Relaxed structures: RbZr2PCl6

In RbZr2PCl6, every Zr atom was replaced by Ti, Sn or Hf. Each began in the structure of RbZr2PCl6, and the atoms and the lattice relaxed within its symmetry.

RbTi2PCl6 (P4/mmm), held on the lattice of RbZr2PCl6, spin-polarized, relaxed in PBEsol (GPAW):
{"group": "P4/mmm", "cell": {"a": 4.96, "c": 10.059}, "sites": [["Cl", "1a", 0, 0, 0], ["Cl", "1b", 0, 0, 0.5], ["Cl", "4i", 0, 0.5, 0.2613], ["P", "1c", 0.5, 0.5, 0], ["Rb", "1d", 0.5, 0.5, 0.5], ["Ti", "2g", 0, 0, 0.236]]}
